Relaxed structures: CsSbO3

The amount of Sn in CsSbO3 was varied, by putting it in place of one Sb atom in cells of 40 and 20 atoms. In each cell the atoms and the lattice relaxed.

CsSbO3 (Pm-3m), relaxed in WC (GPAW):
{"group": "Pm-3m", "cell": {"a": 4.128}, "sites": [["Cs", "1a", 0, 0, 0], ["O", "3c", 0, 0.5, 0.5], ["Sb", "1b", 0.5, 0.5, 0.5]]}

CsSbO3 (Pm-3m), relaxed in LDA (CP2K):
{"group": "Pm-3m", "cell": {"a": 4.15}, "sites": [["Cs", "1a", 0, 0, 0], ["O", "3c", 0, 0.5, 0.5], ["Sb", "1b", 0.5, 0.5, 0.5]]}

Sn substituting for Sb in CsSbO3 (Pm-3m), 12.5% Sn, relaxed in r2SCAN (VASP):
{"group": "Pm-3m", "cell": {"a": 8.29}, "sites": [["Cs", "8g", 0.2499, 0.2499, 0.2499], ["O", "6e", 0, 0, 0.2592], ["O", "6f", 0.251, 0.5, 0.5], ["O", "12h", 0, 0.2523, 0.5], ["Sb", "1b", 0.5, 0.5, 0.5], ["Sb", "3c", 0, 0.5, 0.5], ["Sb", "3d", 0, 0, 0.5], ["Sn", "1a", 0, 0, 0]]}

Sn substituting for Sb in CsSbO3 (Pm-3m), 12.5% Sn, relaxed in PBEsol (VASP):
{"group": "Pm-3m", "cell": {"a": 8.286}, "sites": [["Cs", "8g", 0.2499, 0.2499, 0.2499], ["O", "6e", 0, 0, 0.2582], ["O", "6f", 0.2508, 0.5, 0.5], ["O", "12h", 0, 0.252, 0.5], ["Sb", "1b", 0.5, 0.5, 0.5], ["Sb", "3c", 0, 0.5, 0.5], ["Sb", "3d", 0, 0, 0.5], ["Sn", "1a", 0, 0, 0]]}

Sn substituting for Sb in CsSbO3 (Pm-3m), 12.5% Sn, relaxed in LDA (CP2K):
{"group": "Pm-3m", "cell": {"a": 8.297}, "sites": [["Cs", "8g", 0.2497, 0.2497, 0.2497], ["O", "6e", 0, 0, 0.2557], ["O", "6f", 0.2506, 0.5, 0.5], ["O", "12h", 0, 0.2515, 0.5], ["Sb", "1b", 0.5, 0.5, 0.5], ["Sb", "3c", 0, 0.5, 0.5], ["Sb", "3d", 0, 0, 0.5], ["Sn", "1a", 0, 0, 0]]}

Sn substituting for Sb in CsSbO3 (Pm-3m), 25% Sn, relaxed in r2SCAN (VASP):
{"group": "Im-3m", "cell": {"a": 8.306}, "sites": [["Cs", "8c", 0.25, 0.25, 0.25], ["O", "12d", 0, 0.25, 0.5], ["O", "12e", 0, 0, 0.2582], ["Sb", "6b", 0, 0, 0.5], ["Sn", "2a", 0, 0, 0]]}

Sn substituting for Sb in CsSbO3 (Pm-3m), 25% Sn, relaxed in PBEsol (VASP):
{"group": "Im-3m", "cell": {"a": 8.298}, "sites": [["Cs", "8c", 0.25, 0.25, 0.25], ["O", "12d", 0, 0.25, 0.5], ["O", "12e", 0, 0, 0.2573], ["Sb", "6b", 0, 0, 0.5], ["Sn", "2a", 0, 0, 0]]}

Sn substituting for Sb in CsSbO3 (Pm-3m), 25% Sn, relaxed in WC (GPAW):
{"group": "Im-3m", "cell": {"a": 8.284}, "sites": [["Cs", "8c", 0.25, 0.25, 0.25], ["O", "12d", 0, 0.25, 0.5], ["O", "12e", 0, 0, 0.2576], ["Sb", "6b", 0, 0, 0.5], ["Sn", "2a", 0, 0, 0]]}

Sn substituting for Sb in CsSbO3 (Pm-3m), 25% Sn, relaxed in LDA (CP2K):
{"group": "Im-3m", "cell": {"a": 8.298}, "sites": [["Cs", "8c", 0.25, 0.25, 0.25], ["O", "12d", 0, 0.25, 0.5], ["O", "12e", 0, 0, 0.255], ["Sb", "6b", 0, 0, 0.5], ["Sn", "2a", 0, 0, 0]]}
